Relaxed surfaces of HfB12 (Fm-3m)

Miller indices refer to the conventional cell with roughly a = 7.4 Å. A slab's termination, or an adsorbate's site, needn't be the most stable one. Unless it was free, the lattice is the bulk crystal's, which may come from another functional.

A (110) slab (48 B and 4 Hf atoms), relaxed in r2SCAN with the first 18 atoms held:
52
Lattice="5.2135 0 0 0 7.373 0 0 0 24.5904" pbc="T T F"
B 0 3.686 10.943
B 1.722 1.252 10.992
B 3.492 1.252 10.992
B 1.722 6.121 10.992
B 3.492 6.121 10.992
B 0.885 2.435 11.828
B 4.328 2.435 11.828
B 0.885 4.938 11.828
B 4.328 4.938 11.828
B 2.607 0 11.877
Hf 0 0 12.713
B 1.77 3.686 12.713
B 3.443 3.686 12.713
B 2.607 0 13.55
B 0.885 2.435 13.599
B 4.328 2.435 13.599
B 0.885 4.938 13.599
B 4.328 4.938 13.599
B 2.02 3.509 7.856
Hf 0.191 7.323 7.867
B 3.617 3.715 7.963
B 0.88 2.42 8.245
B 4.526 5.068 8.234
B 4.467 2.238 8.251
B 2.452 7.356 8.253
B 0.956 4.832 8.425
B 3.563 1.011 9.103
B 3.579 6.328 9.103
B 1.81 1.3 9.221
B 5.011 3.667 9.196
B 1.827 6.049 9.247
B 0.918 7.365 10.098
B 4.449 7.366 10.19
Hf 2.553 3.738 10.363
B 1.77 1.266 14.443
B 5.162 3.686 14.443
B 1.772 6.106 14.445
B 3.534 1.24 14.506
B 3.538 6.137 14.502
Hf 2.622 3.69 15.154
B 4.512 0.001 15.35
B 0.995 0.001 15.543
B 4.946 3.684 16.09
B 1.824 1.486 16.215
B 1.819 5.889 16.218
B 3.644 1.029 16.43
B 3.643 6.343 16.428
B 2.295 0 16.794
B 4.706 2.219 16.919
B 4.699 5.15 16.914
B 1.022 2.833 16.993
B 1.018 4.54 16.993

A (111) slab (36 B and 3 Hf atoms), relaxed in r2SCAN with the first 13 atoms held:
39
Lattice="5.2135 0 0 -2.6067 4.515 0 0 0 26.3251" pbc="T T F"
B -0.837 1.505 11.757
B 0.837 1.505 11.757
B -1.722 3.038 11.757
B 1.722 3.038 11.757
B -0.885 4.487 11.757
B 0.885 4.487 11.757
B 1.722 0.994 13.202
B 3.492 0.994 13.202
B 2.607 2.527 13.202
Hf 0 3.01 13.885
B 0.885 0.511 14.568
B 4.328 0.511 14.568
B 2.607 3.493 14.568
B 1.692 0.002 7.471
B 3.521 0.002 7.471
B 0.848 1.465 7.471
B 4.365 1.465 7.471
B 1.762 3.048 7.471
B 3.451 3.048 7.471
B -0.876 2.504 8.936
B 0.876 2.504 8.936
B 0 4.021 8.936
Hf 0 0 9.667
B 2.607 0.483 10.307
B 1.722 2.016 10.307
B 3.492 2.016 10.307
B 1.767 0.002 16.019
B 3.447 0.002 16.019
B 0.885 1.529 16.019
B 4.329 1.529 16.019
B 1.725 2.984 16.019
B 3.488 2.984 16.019
B 0 1.002 17.475
B -1.739 4.014 17.475
B 1.739 4.014 17.475
Hf 2.607 1.505 17.941
B 0 2.084 18.716
B -0.802 3.473 18.716
B 0.802 3.473 18.716

A (211) slab (84 B and 7 Hf atoms), relaxed in r2SCAN:
91
Lattice="5.2135 0 0 0 12.7704 0 0 0 25.052" pbc="T T F"
B 1.687 0.11 7.687
B 3.527 0.11 7.687
B 0 3.042 7.694
B 0.962 1.692 7.975
B 4.252 1.692 7.975
B 0 4.722 8.143
B 1.035 6.079 8.149
B 4.179 6.079 8.149
B 0.881 11.402 8.075
B 4.333 11.402 8.075
Hf 2.607 3.945 8.173
B 1.775 9.333 8.314
B 3.438 9.333 8.314
B 0.862 7.886 8.653
B 4.352 7.886 8.653
B 2.607 12.13 9.041
B 1.725 2.074 9.516
B 3.489 2.074 9.516
B 1.706 10.701 9.487
B 3.507 10.701 9.487
B 1.75 6.63 9.601
B 3.464 6.63 9.601
Hf 0 0.112 9.836
B 0.958 5.041 9.763
B 4.255 5.041 9.763
B 2.607 0.674 10.131
B 0 7.797 10.314
B 1.725 3.634 10.413
B 3.489 3.634 10.413
B 0.846 6.33 11.036
B 4.368 6.33 11.036
Hf 2.607 8.691 11.014
B 0.883 10.672 10.979
B 4.331 10.672 10.979
B 0.846 2.229 11.06
B 4.367 2.229 11.06
B 0 9.172 11.376
B 1.714 0.73 11.624
B 3.5 0.73 11.624
B 2.607 3.601 12.012
B 0.884 12.114 12.115
B 4.329 12.114 12.115
Hf 0 4.257 12.526
B 1.72 6.337 12.456
B 3.494 6.337 12.456
B 1.769 10.642 12.526
B 3.445 10.642 12.526
B 1.72 2.177 12.596
B 3.494 2.177 12.596
B 0.884 9.17 12.937
B 4.329 9.17 12.937
B 2.607 4.912 13.04
B 1.714 7.783 13.428
B 3.5 7.783 13.428
B 0 12.112 13.676
B 0.846 2.183 14.016
B 4.368 2.183 14.016
B 0.846 6.284 13.992
B 4.367 6.284 13.992
Hf 2.607 12.593 14.038
B 0.883 10.612 14.073
B 4.331 10.612 14.073
B 1.725 4.88 14.639
B 3.489 4.88 14.639
B 0 0.716 14.738
B 2.607 7.84 14.921
Hf 0 8.402 15.216
B 0.958 3.473 15.289
B 4.255 3.473 15.289
B 1.75 1.884 15.451
B 3.464 1.884 15.451
B 1.725 6.439 15.536
B 3.489 6.439 15.536
B 1.706 10.583 15.565
B 3.507 10.583 15.565
B 2.607 9.154 16.011
B 0.862 0.627 16.399
B 4.352 0.627 16.399
B 1.775 11.95 16.738
B 3.438 11.95 16.738
B 1.035 2.435 16.903
B 4.179 2.435 16.903
B 0 3.792 16.909
Hf 2.607 4.569 16.879
B 0.881 9.882 16.977
B 4.333 9.882 16.977
B 0.962 6.821 17.077
B 4.252 6.821 17.077
B 0 5.472 17.358
B 1.687 8.403 17.365
B 3.527 8.403 17.365

A (311) slab (60 B and 5 Hf atoms), relaxed in r2SCAN:
65
Lattice="5.2135 0 0 -2.6067 8.6456 0 0 0 26.1152" pbc="T T F"
B 3.949 0.285 8.083
B 2.784 1.509 8.072
B 0.929 5.887 8.136
B -0.593 6.35 8.255
B 0.377 0.328 8.487
B -0.011 3.191 8.587
B 1.142 1.918 8.748
B 0.612 7.523 8.709
Hf 2.525 3.849 8.911
B 4.414 1.719 8.982
B -0.218 4.787 8.959
B -1.209 7.686 9.104
B -1.748 6.079 9.588
B 1.782 6.174 9.571
B 1.786 2.112 10.441
B 0.018 7.951 10.409
B 3.613 2.069 10.503
B 0.841 4.961 10.481
B -0.896 4.959 10.572
Hf 0.026 0.12 11.058
B -0.917 6.635 11.105
B 0.903 6.628 11.078
B 2.623 0.783 11.192
B 1.718 3.708 11.197
B 3.479 3.678 11.236
B 0.869 2.397 12.004
B 4.405 2.398 12.042
B -1.744 6.837 12.562
B 1.706 6.818 12.556
B 1.728 1.026 12.717
B 3.502 1.04 12.724
B 2.59 3.937 12.747
Hf 0 4.716 13.058
B 2.624 5.495 13.368
B -1.728 8.406 13.398
B 1.711 8.392 13.391
B 1.744 2.594 13.553
B 3.507 2.614 13.559
B -0.869 7.035 14.111
B 0.808 7.033 14.073
B 5.198 0.003 14.923
B -1.718 5.724 14.918
B 1.735 5.753 14.879
B 0.917 2.797 15.01
B 4.311 2.804 15.037
Hf 2.581 0.666 15.057
B 0.896 4.472 15.543
B -0.841 4.47 15.634
B 1.601 7.363 15.613
B -0.018 1.481 15.706
B -1.786 7.319 15.674
B 3.432 3.258 16.544
B 1.748 3.353 16.527
B 1.209 1.745 17.011
B 0.8 7.713 17.133
B 0.218 4.644 17.156
Hf 2.688 5.582 17.204
B 4.602 1.908 17.406
B -1.142 7.513 17.367
B 0.011 6.241 17.528
B 2.229 0.458 17.628
B 0.593 3.081 17.861
B 3.871 0.501 18.032
B -0.929 3.545 17.98
B 2.429 7.922 18.043

A (100) slab with Hf beyond the crystal's formula (84 B and 8 Hf atoms), relaxed in r2SCAN:
92
Lattice="7.373 0 0 0 7.373 0 0 0 28.5628" pbc="T T F"
B 5.783 3.556 7.866
B 5.326 2.003 7.975
B 6.948 2.396 8.293
B 4.412 0.738 8.479
B 5.901 5.07 8.54
B 1.233 2.295 8.658
B 2.626 6.443 8.733
B 2.442 1.01 8.797
B 4.667 6.319 8.753
B 1.463 5.23 8.9
Hf 3.697 3.869 8.995
Hf 0.143 0.129 9.073
B 1.383 3.736 9.723
B 6.151 3.713 9.696
B 7.335 5.105 9.686
B 4.906 0.057 10.041
B 3.659 1.296 9.973
B 0.102 2.552 10.024
B 3.674 6.155 10.137
B 2.413 0.03 10.183
B 3.697 2.512 11.106
B 2.399 3.716 11.122
B 4.993 3.696 11.061
B 7.352 6.123 11.1
B 6.157 0.068 11.156
B 0.021 1.355 11.225
B 3.696 4.939 11.25
B 1.211 0.016 11.294
Hf 3.678 0.054 12.355
B 2.434 2.489 12.404
B 4.963 2.5 12.381
B 2.352 4.877 12.418
B 5.033 4.876 12.395
B 1.134 6.047 12.445
B 6.192 6.099 12.412
B 1.241 1.303 12.49
B 6.127 1.289 12.453
Hf 0.038 3.614 12.576
B 3.699 2.429 13.64
B 3.691 4.972 13.605
B 6.099 0.005 13.672
B 2.455 3.69 13.712
B 4.931 3.696 13.698
B 1.266 7.37 13.674
B 7.368 1.24 13.75
B 7.358 6.152 13.76
B 3.702 1.221 14.802
B 3.691 6.133 14.812
B 2.42 0.003 14.888
B 1.231 3.683 14.851
B 6.129 3.677 14.865
B 7.36 4.944 14.923
B 4.96 7.368 14.89
B 7.369 2.401 14.958
Hf 3.649 3.759 15.987
B 2.553 1.326 16.118
B 1.334 2.496 16.145
B 2.445 6.07 16.073
B 4.932 6.084 16.11
B 4.868 1.274 16.151
B 6.026 2.497 16.168
B 1.252 4.884 16.159
B 6.096 4.873 16.182
Hf 0.008 7.319 16.208
B 7.364 2.434 17.313
B 3.665 6.018 17.337
B 2.475 7.357 17.269
B 1.288 3.657 17.441
B 4.903 7.305 17.406
B 3.708 1.25 17.463
B 6.066 3.677 17.502
B 7.362 4.861 17.457
B 0.013 1.218 18.426
B 1.274 7.343 18.38
B 3.584 4.821 18.539
B 6.154 7.316 18.521
B 0.027 6.077 18.59
B 2.303 3.637 18.84
B 3.724 2.268 18.877
B 4.909 3.66 18.867
Hf 3.544 7.244 19.49
Hf 7.363 3.504 19.568
B 2.223 2.143 19.663
B 1.061 0.93 19.83
B 6.392 1.054 19.81
B 1.244 6.363 19.766
B 2.454 5.078 19.905
B 5.159 2.303 20.023
B 6.647 6.635 20.084
B 4.111 4.977 20.27
B 5.733 5.37 20.588
B 5.276 3.817 20.697

A (100) slab with B8Hf2 beyond the crystal's formula (80 B and 8 Hf atoms), relaxed in r2SCAN:
88
Lattice="7.373 0 0 0 7.373 0 0 0 26.0595" pbc="T T F"
B 0.982 2.695 7.437
B 6.391 2.695 7.437
B 0.982 4.678 7.437
B 6.391 4.678 7.437
B 2.152 1.533 7.659
B 5.221 1.533 7.659
B 2.152 5.84 7.659
B 5.221 5.84 7.659
Hf 3.686 3.686 7.821
Hf 0 0 7.853
B 3.686 1.366 8.443
B 3.686 6.007 8.443
B 2.321 0 8.467
B 5.052 0 8.467
B 1.273 3.686 8.842
B 6.1 3.686 8.842
B 0 2.419 8.858
B 0 4.954 8.858
B 3.686 2.386 9.844
B 3.686 4.987 9.844
B 1.294 0 9.87
B 6.079 0 9.87
B 0 1.221 10.009
B 2.464 3.686 9.993
B 4.909 3.686 9.993
B 0 6.152 10.009
Hf 3.686 0 10.703
Hf 0 3.686 10.985
B 1.346 1.13 11.208
B 6.027 1.13 11.208
B 2.549 2.33 11.16
B 4.824 2.33 11.16
B 2.549 5.043 11.16
B 4.824 5.043 11.16
B 1.346 6.243 11.208
B 6.027 6.243 11.208
B 2.356 3.686 12.297
B 5.017 3.686 12.297
B 0 1.306 12.383
B 0 6.067 12.383
B 3.686 2.505 12.501
B 3.686 4.867 12.501
B 1.157 0 12.565
B 6.216 0 12.565
B 1.157 3.686 13.495
B 6.216 3.686 13.495
B 3.686 1.181 13.558
B 3.686 6.192 13.558
B 0 2.381 13.676
B 0 4.992 13.676
B 2.356 0 13.763
B 5.017 0 13.763
B 2.549 1.356 14.899
B 4.824 1.356 14.899
B 1.346 2.557 14.851
B 6.027 2.557 14.851
B 1.346 4.816 14.851
B 6.027 4.816 14.851
B 2.549 6.016 14.899
B 4.824 6.016 14.899
Hf 0 0 15.074
Hf 3.686 3.686 15.357
B 2.464 0 16.066
B 4.909 0 16.066
B 0 2.465 16.05
B 0 4.908 16.05
B 3.686 1.301 16.215
B 1.294 3.686 16.189
B 6.079 3.686 16.189
B 3.686 6.072 16.215
B 1.273 0 17.217
B 6.1 0 17.217
B 0 1.267 17.202
B 0 6.106 17.202
B 3.686 2.321 17.617
B 2.321 3.686 17.593
B 5.052 3.686 17.593
B 3.686 5.052 17.617
Hf 3.686 0 18.238
Hf 0 3.686 18.207
B 2.152 2.154 18.401
B 5.221 2.154 18.401
B 2.152 5.219 18.401
B 5.221 5.219 18.401
B 0.982 0.992 18.623
B 6.391 0.992 18.623
B 0.982 6.381 18.623
B 6.391 6.381 18.623

A (100) slab with B2Hf beyond the crystal's formula (86 B and 8 Hf atoms), relaxed in r2SCAN:
94
Lattice="7.373 0 0 0 7.373 0 0 0 28.5628" pbc="T T F"
B 0 1.981 7.879
B 1.614 1.73 8.018
B 5.759 1.73 8.018
B 1.065 3.285 8.309
B 6.308 3.285 8.309
B 2.813 0.731 8.505
B 4.56 0.731 8.505
B 1.357 4.94 8.729
B 6.016 4.94 8.729
B 2.667 6.101 8.777
B 4.706 6.101 8.777
Hf 0 7.274 8.973
Hf 3.686 3.844 9.072
B 0 2.473 9.716
B 3.686 1.18 9.959
B 1.232 3.797 10.005
B 6.141 3.797 10.005
B 0 5.079 9.958
B 2.425 7.304 10.003
B 4.948 7.304 10.003
B 3.686 6.066 10.168
B 0 1.286 11.06
B 3.686 2.429 11.113
B 1.236 0.02 11.159
B 6.137 0.02 11.159
B 2.41 3.673 11.191
B 4.963 3.673 11.191
B 0 6.149 11.224
B 3.686 4.897 11.285
Hf 0 3.703 12.237
Hf 3.686 7.364 12.272
B 1.215 1.287 12.395
B 6.158 1.287 12.395
B 2.445 2.422 12.428
B 4.928 2.422 12.428
B 1.257 6.145 12.433
B 6.116 6.145 12.433
B 2.4 4.91 12.456
B 4.973 4.91 12.456
B 1.268 0.011 13.671
B 6.105 0.011 13.671
B 0 1.242 13.704
B 3.686 2.413 13.705
B 2.443 3.678 13.704
B 4.93 3.678 13.704
B 3.686 4.952 13.672
B 0 6.158 13.689
B 3.686 1.215 14.873
B 0 2.421 14.891
B 1.244 3.695 14.858
B 6.129 3.695 14.858
B 0 4.96 14.858
B 3.686 6.131 14.859
B 2.419 7.362 14.891
B 4.954 7.362 14.891
B 2.43 1.228 16.13
B 4.943 1.228 16.13
B 1.286 2.463 16.106
B 6.087 2.463 16.106
B 1.241 4.951 16.135
B 6.132 4.951 16.135
B 2.472 6.086 16.168
B 4.901 6.086 16.168
Hf 0 0.009 16.291
Hf 3.686 3.67 16.326
B 3.686 1.224 17.338
B 0 2.476 17.277
B 1.277 3.7 17.372
B 6.096 3.7 17.372
B 0 4.944 17.45
B 2.45 7.353 17.403
B 4.923 7.353 17.403
B 3.686 6.087 17.502
B 0 1.307 18.395
B 1.262 0.069 18.56
B 6.111 0.069 18.56
B 3.686 2.294 18.605
B 2.455 3.576 18.558
B 4.918 3.576 18.558
B 0 6.193 18.604
B 3.686 4.9 18.847
Hf 0 3.529 19.49
Hf 3.686 0.099 19.589
B 1.019 1.272 19.785
B 6.354 1.272 19.785
B 2.33 2.433 19.834
B 5.043 2.433 19.834
B 0.873 6.642 20.058
B 6.5 6.642 20.058
B 2.622 4.088 20.254
B 4.751 4.088 20.254
B 2.072 5.643 20.544
B 5.3 5.643 20.544
B 3.686 5.392 20.684

A (100) slab with B4Hf beyond the crystal's formula (88 B and 8 Hf atoms), relaxed in r2SCAN:
96
Lattice="7.373 0 0 0 7.373 0 0 0 28.5628" pbc="T T F"
B 0 2.867 7.509
B 0 4.506 7.509
B 1.449 3.686 7.714
B 5.924 3.686 7.714
B 1.273 2.217 8.603
B 6.1 2.217 8.603
B 1.273 5.156 8.603
B 6.1 5.156 8.603
B 2.362 0.881 8.736
B 5.011 0.881 8.736
B 2.362 6.492 8.736
B 5.011 6.492 8.736
Hf 3.686 3.686 8.9
Hf 0 0 9.117
B 1.323 3.686 9.747
B 6.05 3.686 9.747
B 3.686 1.294 9.879
B 3.686 6.079 9.879
B 0 2.495 9.983
B 0 4.878 9.983
B 2.507 0 10.184
B 4.866 0 10.184
B 3.686 2.445 11.118
B 2.433 3.686 11.052
B 4.94 3.686 11.052
B 3.686 4.928 11.118
B 0 1.294 11.19
B 0 6.079 11.19
B 1.259 0 11.298
B 6.114 0 11.298
Hf 3.686 0 12.411
B 2.393 2.501 12.373
B 4.98 2.501 12.373
B 2.393 4.872 12.373
B 4.98 4.872 12.373
B 1.198 1.32 12.482
B 6.175 1.32 12.482
B 1.198 6.053 12.482
B 6.175 6.053 12.482
Hf 0 3.686 12.645
B 3.686 2.426 13.603
B 3.686 4.947 13.603
B 1.262 0 13.677
B 6.111 0 13.677
B 2.445 3.686 13.691
B 4.928 3.686 13.691
B 0 1.248 13.78
B 0 6.125 13.78
B 3.686 1.248 14.783
B 3.686 6.125 14.783
B 2.424 0 14.886
B 4.949 0 14.886
B 1.241 3.686 14.872
B 6.132 3.686 14.872
B 0 2.426 14.96
B 0 4.947 14.96
Hf 3.686 3.686 15.918
B 2.488 1.32 16.081
B 4.885 1.32 16.081
B 2.488 6.053 16.081
B 4.885 6.053 16.081
Hf 0 0 16.152
B 1.294 2.501 16.19
B 6.079 2.501 16.19
B 1.294 4.872 16.19
B 6.079 4.872 16.19
B 2.428 0 17.265
B 4.945 0 17.265
B 3.686 1.294 17.373
B 0 2.445 17.445
B 0 4.928 17.445
B 3.686 6.079 17.373
B 1.253 3.686 17.51
B 6.12 3.686 17.51
B 1.179 0 18.379
B 6.194 0 18.379
B 3.686 2.495 18.579
B 3.686 4.878 18.579
B 0 1.294 18.684
B 0 6.079 18.684
B 2.363 3.686 18.816
B 5.01 3.686 18.816
Hf 3.686 0 19.446
Hf 0 3.686 19.663
B 1.324 0.881 19.827
B 6.049 0.881 19.827
B 1.324 6.492 19.827
B 6.049 6.492 19.827
B 2.413 2.217 19.96
B 4.96 2.217 19.96
B 2.413 5.156 19.96
B 4.96 5.156 19.96
B 2.238 3.686 20.849
B 5.135 3.686 20.849
B 3.686 2.867 21.054
B 3.686 4.506 21.054

A (100) slab with B10Hf beyond the crystal's formula (70 B and 6 Hf atoms), relaxed in r2SCAN:
76
Lattice="7.373 0 0 0 7.373 0 0 0 27.2426" pbc="T T F"
B 0.753 3.058 8.112
B 6.622 3.058 8.115
B 3.689 2.828 8.539
B 3.688 4.479 8.634
B 2.208 3.561 8.78
B 5.169 3.56 8.791
B 0.001 1.642 8.979
B 1.387 0.944 9.768
B 5.988 0.942 9.768
B 2.729 2.148 9.82
B 4.645 2.145 9.821
B 2.39 5.049 9.799
B 4.983 5.052 9.797
B 1.247 6.36 9.946
B 6.129 6.361 9.945
Hf 0.004 4.075 10.159
Hf 3.687 7.283 10.29
B 0.001 1.393 10.9
B 5.027 3.65 10.986
B 2.35 3.651 10.994
B 3.688 4.886 11.07
B 1.198 0.081 11.249
B 6.177 0.08 11.25
B 3.687 2.492 11.211
B 0.001 6.19 11.217
B 0.001 2.474 12.256
B 1.251 3.716 12.312
B 6.124 3.716 12.309
B 3.687 6.068 12.32
B 2.434 0.005 12.389
B 4.939 0.005 12.388
B 3.687 1.276 12.38
B 0.001 4.98 12.412
Hf 0 0 13.621
B 2.462 1.289 13.633
B 4.912 1.288 13.633
B 1.259 2.465 13.578
B 6.114 2.465 13.576
Hf 3.686 3.686 13.621
B 2.461 6.085 13.61
B 4.911 6.084 13.609
B 1.259 4.908 13.666
B 6.114 4.908 13.664
B -0.001 2.393 14.831
B 3.686 1.305 14.922
B 1.249 3.657 14.933
B 6.122 3.657 14.93
B 3.686 6.097 14.863
B 2.434 7.368 14.854
B 4.939 7.368 14.854
B 7.372 4.899 14.987
B 7.372 1.183 16.026
B 3.686 4.881 16.031
B 1.196 7.293 15.993
B 6.175 7.292 15.993
B 3.685 2.487 16.173
B 5.023 3.722 16.249
B 2.346 3.723 16.256
B 7.372 5.98 16.343
Hf 3.686 0.09 16.953
Hf 7.369 3.298 17.084
B 1.244 1.012 17.298
B 6.126 1.013 17.297
B 2.39 2.32 17.445
B 4.983 2.324 17.443
B 2.728 5.228 17.422
B 4.644 5.225 17.422
B 1.385 6.431 17.474
B 5.986 6.429 17.474
B 7.372 5.731 18.263
B 2.204 3.813 18.452
B 5.165 3.812 18.463
B 3.685 2.894 18.609
B 3.684 4.545 18.704
B 0.751 4.315 19.128
B 6.62 4.315 19.131

A (100) slab with B16 beyond the crystal's formula (88 B and 6 Hf atoms), relaxed in r2SCAN:
94
Lattice="7.373 0 0 0 7.373 0 0 0 29.746" pbc="T T F"
B 0.544 7.315 8.447
B 6.251 0.038 8.728
B 1.822 1.167 8.679
B 7.343 1.395 8.717
B 7.184 5.95 8.667
B 2.684 2.767 8.874
B 3.14 4.335 9.21
B 4.272 3.071 9.448
B 4.733 0 9.594
B 2.883 0.164 9.554
B 7.299 2.778 9.616
B 7.219 4.567 9.563
B 3.565 5.937 9.812
B 1.419 3.747 9.907
B 3.886 1.508 10.205
B 5.804 3.541 10.162
B 1.084 5.059 11.048
B 5.007 6.292 11.049
B 2.33 6.362 11.038
B 5.201 0.919 11.133
B 2.324 1.072 11.062
B 6.455 2.21 11.116
B 1.063 2.343 11.085
B 6.237 5.044 11.059
Hf 3.53 3.888 11.506
Hf 0.036 7.325 11.541
B 3.733 1.345 12.164
B 6.046 3.647 12.186
B 2.478 0.036 12.427
B 1.244 3.702 12.379
B 7.341 4.906 12.405
B 3.672 6.141 12.381
B 0.023 2.468 12.498
B 4.9 7.354 12.494
B 3.693 2.455 13.493
B 4.929 3.687 13.505
B 2.415 3.685 13.613
B 3.696 4.97 13.622
B 0.006 6.096 13.602
B 1.278 7.365 13.608
B 0.017 1.253 13.656
B 6.115 7.351 13.656
B 1.313 1.214 14.87
B 6.101 1.272 14.873
B 2.533 2.362 14.865
B 4.902 2.471 14.873
Hf 0.188 3.737 14.853
B 5.011 4.84 14.881
B 2.435 4.938 14.873
B 1.254 6.119 14.873
B 6.159 6.06 14.876
Hf 3.636 7.185 14.893
B 0.022 1.258 16.09
B 2.403 3.677 16.124
B 3.688 4.958 16.133
B 0.008 6.095 16.138
B 1.277 7.367 16.144
B 6.12 7.356 16.09
B 3.686 2.444 16.241
B 4.918 3.68 16.253
B 4.905 7.35 17.248
B 2.467 0.032 17.341
B 0.019 2.473 17.252
B 7.337 4.895 17.319
B 1.232 3.701 17.365
B 3.671 6.129 17.367
B 3.726 1.327 17.56
B 6.028 3.64 17.582
Hf 3.485 3.843 18.24
Hf 0.048 7.337 18.205
B 5.163 0.918 18.63
B 6.454 2.172 18.613
B 2.329 1.136 18.687
B 1.081 2.366 18.697
B 1.011 5.043 18.708
B 6.301 5.049 18.684
B 2.314 6.289 18.698
B 5.03 6.31 18.661
B 5.865 3.487 19.541
B 3.832 1.569 19.584
B 3.626 5.954 19.839
B 1.436 3.808 19.934
B 4.594 0.074 20.13
B 2.806 0.154 20.183
B 0 2.64 20.152
B 7.209 4.49 20.191
B 4.302 3.101 20.298
B 3.038 4.233 20.536
B 4.606 4.689 20.872
B 5.978 0.03 21.029
B 7.335 1.122 21.018
B 1.423 0.189 21.079
B 6.206 5.551 21.067
B 0.058 6.829 21.298
